Relaxed structures: P-3m1 La2O2S(01-11) on Cc BiScO3(010)

3 cells of La2O2S(01-11) on 1 of BiScO3(010), with [1-101] along [100]; the film is strained by +4.0% and −4.1% in the plane and +0.5% along its normal. The learned potential PET-MAD placed the film on the substrate, for up to three pairs of terminations. DFT then relaxed up to 6 Å on each side of the interface, with the rest of the substrate held and the rest of the film rigid, and the same atoms of each slab alone.

The interface (28 Bi, 36 La, 120 O, 18 S and 28 Sc atoms), relaxed in r2SCAN+rVV10:
230
Lattice="9.8554 0 0 3.1643 9.5394 0 0 0 51.2" pbc="T T F"
O 7.744 7.409 6.502
O 2.59 7.514 6.552
O 6.696 0.191 6.836
O 5.26 9.184 6.865
O 3.398 2.335 7.298
Bi 7.872 9.281 7.349
Bi 4.428 7.354 7.389
O 6.529 4.521 7.549
Sc 11.245 8.618 7.689
Sc 1.803 1.287 7.948
Sc 7.896 6.057 7.876
Sc 4.739 3.571 8.016
Bi 7.828 2.641 8.092
O 9.546 0.689 8.191
Bi 11.278 4.926 8.213
O 10.018 6.947 8.287
O 9.033 4.473 8.692
O 3.651 4.884 9.028
O 5.853 2.31 9.093
O 1.302 2.957 9.209
O 3.156 7.679 9.282
O 7.553 7.339 9.442
O 2.153 0.262 9.66
O 10.587 9.199 9.708
Bi 9.796 0.09 10.251
O 8.321 2.323 10.256
O 11.109 5.437 10.334
Bi 9.661 7.333 10.4
Sc 9.81 3.663 10.664
Sc 3.261 6.061 10.7
Sc 6.537 1.275 10.755
Sc 6.406 8.463 10.787
Bi 3.117 2.504 11.031
O 4.633 0.48 11.142
Bi 6.526 4.78 11.128
O 5.16 6.797 11.179
O 8.568 4.82 11.934
O 1.119 2.531 11.968
O 6.078 2.873 12.012
O 3.684 4.45 11.956
O 7.661 7.643 12.344
O 6.986 0.05 12.422
O 2.702 7.301 12.388
O 5.266 9.22 12.4
O 3.53 2.054 13.226
O 6.171 5.288 13.229
Bi 4.948 0.025 13.275
Bi 4.718 7.301 13.292
Sc 1.598 1.283 13.635
Sc 4.845 3.665 13.597
Sc 8.108 6.053 13.617
Sc 11.355 8.434 13.655
O 9.517 0.518 14.023
Bi 8.063 2.531 13.96
Bi 1.602 4.795 13.976
O 10.04 6.824 14.026
O 3.641 4.82 14.83
O 6.047 2.531 14.863
O 1.151 2.873 14.907
O 8.611 4.45 14.852
O 2.733 7.643 15.24
O 2.059 0.05 15.317
O 7.629 7.301 15.284
O 10.193 9.22 15.295
O 8.457 2.054 16.122
O 11.099 5.288 16.125
Bi 0.02 0.025 16.171
Bi 9.646 7.301 16.188
Sc 6.526 1.283 16.53
Sc 9.773 3.665 16.493
Sc 3.18 6.053 16.513
Sc 6.427 8.434 16.55
O 4.589 0.518 16.919
Bi 3.136 2.531 16.855
Bi 6.53 4.795 16.872
O 5.112 6.824 16.921
O 3.684 4.45 17.748
O 8.568 4.82 17.726
O 1.119 2.531 17.759
O 6.078 2.873 17.803
O 7.661 7.643 18.136
O 6.986 0.05 18.213
O 2.702 7.301 18.18
O 5.266 9.22 18.191
O 3.53 2.054 19.017
O 6.171 5.288 19.02
Bi 4.948 0.025 19.067
Bi 4.718 7.301 19.083
Sc 1.598 1.283 19.426
Sc 4.845 3.665 19.388
Sc 8.108 6.053 19.409
Sc 11.355 8.434 19.446
O 9.517 0.518 19.814
Bi 8.063 2.531 19.751
Bi 1.602 4.795 19.768
O 10.04 6.824 19.817
O 8.611 4.45 20.643
O 3.641 4.82 20.621
O 6.047 2.531 20.655
O 1.151 2.873 20.698
O 7.634 7.315 21.045
O 2.748 7.629 21.004
O 2.066 0.082 21.132
O 10.267 9.209 21.128
Bi 0.004 0.001 21.922
O 8.499 2.035 21.889
O 11.108 5.277 21.919
Bi 9.626 7.284 21.998
Sc 6.576 1.286 22.285
Sc 9.735 3.695 22.289
Sc 3.186 6.054 22.316
Sc 6.439 8.411 22.323
Bi 3.078 2.554 22.518
O 4.692 0.48 22.63
O 5.018 6.988 22.728
Bi 6.516 4.947 22.803
O 3.896 4.4 23.336
O 1.141 2.611 23.574
O 6.302 2.924 23.612
O 8.59 4.822 23.584
O 7.715 7.544 23.832
O 2.628 7.304 23.99
O 7.129 0.161 24.097
O 5.569 9.243 24.133
O 3.539 2.015 24.565
Bi 4.777 0.115 24.744
O 6.063 5.357 24.883
Bi 4.606 7.474 24.93
Sc 4.67 3.681 25.175
Sc 1.641 1.352 25.321
Bi 7.688 2.447 25.29
Sc 11.405 8.481 25.251
Sc 8.044 6.227 25.375
Bi 10.815 4.566 25.537
O 10.11 7.011 25.751
O 3.432 9.32 25.804
O 5.75 2.095 26.028
O 3.029 4.339 26.084
O 10.331 2.618 26.378
O 8.127 4.397 26.371
O 7.676 7.466 27.017
O 2.706 1.194 27.155
O 10.568 4.884 27.734
S 7.713 0.36 27.882
La 4.708 0.589 28.117
La 10.016 7.017 28.209
La 2.6 3.648 28.295
S 3.28 6.831 28.325
La 0.853 0.166 28.367
La 8.685 3.471 28.477
S 5.526 3.598 28.514
La 6.207 6.463 28.571
O 6.144 8.784 29.243
O 0.813 2.364 29.35
O 8.338 5.702 29.35
O 5.119 0.855 30.421
O 2.905 4.077 30.632
O 10.501 7.324 30.559
La 7.166 -0.001 31.319
La 4.962 3.147 31.324
La 2.702 6.356 31.292
S 3.469 9.325 31.432
S 7.98 2.966 31.456
S 5.725 6.159 31.496
La 6.488 9.126 31.608
La 1.12 2.758 31.686
La 8.737 5.976 31.687
O 3.191 1.817 32.431
O 10.775 5.056 32.435
O 8.555 8.262 32.434
O 7.554 0.295 33.668
O 5.323 3.474 33.668
O 3.093 6.654 33.668
La 7.373 2.558 34.445
La 5.143 5.738 34.445
La 12.768 8.918 34.445
S 10.393 2.364 34.617
S 8.163 5.544 34.617
S 5.932 8.723 34.617
La 3.562 2.161 34.789
La 11.187 5.341 34.789
La 8.957 8.52 34.789
O 5.612 1.243 35.569
O 3.381 4.423 35.569
O 11.007 7.602 35.569
O 7.762 2.854 36.808
O 5.531 6.034 36.808
O 3.301 9.213 36.808
La 9.812 1.938 37.585
La 7.581 5.117 37.585
La 5.351 8.297 37.585
S 2.976 1.744 37.758
S 10.601 4.923 37.758
S 8.371 8.103 37.758
La 6 1.54 37.929
La 3.77 4.72 37.929
La 11.395 7.9 37.929
O 8.05 0.622 38.709
O 5.82 3.802 38.709
O 3.589 6.982 38.709
O 10.2 2.233 39.949
O 7.97 5.413 39.949
O 5.739 8.593 39.949
La 2.395 1.312 40.676
La 10.02 4.491 40.676
La 7.79 7.671 40.676
S 5.414 1.127 40.88
S 3.183 4.306 40.88
S 10.809 7.486 40.88
La 8.423 0.938 41.089
La 6.192 4.117 41.089
La 3.962 7.297 41.089
O 0.631 0.027 41.84
O 8.256 3.207 41.84
O 6.026 6.387 41.84
O 2.813 1.633 42.97
O 10.438 4.813 42.97
O 8.208 7.993 42.97
La 4.806 0.67 43.755
La 2.576 3.85 43.755
La 10.201 7.029 43.755
S 7.792 0.473 44.075
S 5.562 3.653 44.075
S 3.331 6.833 44.075
La 1.03 0.351 44.164
La 8.656 3.53 44.164
La 6.425 6.71 44.164
O 10.694 2.599 44.739
O 8.463 5.778 44.739
O 6.233 8.958 44.739

The strained slab of P-3m1 La2O2S(01-11) alone (36 La, 36 O and 18 S atoms), relaxed in r2SCAN+rVV10:
90
Lattice="9.8554 0 0 3.1643 9.5394 0 0 0 30.24" pbc="T T F"
O 2.647 1.478 6.539
O 10.272 4.658 6.538
O 8.041 7.838 6.539
La 4.68 0.544 7.123
La 2.449 3.724 7.123
La 10.075 6.904 7.123
S 7.773 0.431 7.211
S 5.543 3.61 7.211
S 3.313 6.79 7.211
La 0.9 0.221 7.531
La 8.525 3.401 7.531
La 6.295 6.58 7.532
O 10.53 2.442 8.312
O 8.299 5.621 8.312
O 6.069 8.801 8.312
O 5.098 0.883 9.448
O 2.868 4.063 9.448
O 10.493 7.243 9.448
La 4.929 3.153 10.203
La 2.699 6.333 10.203
La 10.324 9.513 10.203
S 7.942 2.969 10.414
S 5.712 6.149 10.414
S 3.481 9.328 10.414
La 1.099 2.775 10.62
La 8.725 5.955 10.62
La 6.494 9.135 10.62
O 3.163 1.861 11.366
O 10.788 5.041 11.366
O 8.557 8.22 11.366
O 7.533 0.282 12.597
O 5.303 3.462 12.597
O 3.072 6.642 12.597
La 7.353 2.545 13.374
La 5.122 5.725 13.374
La 12.747 8.905 13.374
S 10.372 2.351 13.547
S 8.142 5.531 13.547
S 5.912 8.711 13.547
La 3.541 2.148 13.718
La 11.166 5.328 13.718
La 8.936 8.508 13.718
O 5.591 1.23 14.498
O 3.361 4.41 14.498
O 10.986 7.59 14.498
O 7.741 2.841 15.737
O 5.511 6.021 15.737
O 3.28 9.201 15.737
La 9.791 1.925 16.515
La 7.56 5.105 16.515
La 5.33 8.284 16.515
S 2.955 1.731 16.687
S 10.58 4.911 16.687
S 8.35 8.091 16.687
La 5.979 1.528 16.858
La 3.749 4.707 16.858
La 11.374 7.887 16.858
O 8.029 0.61 17.638
O 5.799 3.789 17.638
O 3.568 6.969 17.638
O 10.179 2.221 18.878
O 7.949 5.401 18.878
O 5.718 8.581 18.878
La 2.375 1.299 19.606
La 10 4.479 19.606
La 7.769 7.659 19.606
S 5.393 1.114 19.809
S 3.163 4.294 19.809
S 10.788 7.473 19.809
La 8.402 0.925 20.018
La 6.172 4.105 20.018
La 3.941 7.285 20.018
O 0.61 0.015 20.77
O 8.235 3.195 20.77
O 6.005 6.374 20.77
O 2.792 1.621 21.899
O 10.417 4.801 21.899
O 8.187 7.98 21.899
La 4.786 0.657 22.685
La 2.555 3.837 22.685
La 10.18 7.017 22.685
S 7.771 0.461 23.005
S 5.541 3.641 23.005
S 3.311 6.821 23.005
La 1.01 0.338 23.093
La 8.635 3.518 23.093
La 6.404 6.698 23.093
O 10.673 2.586 23.668
O 8.443 5.766 23.668
O 6.212 8.946 23.668
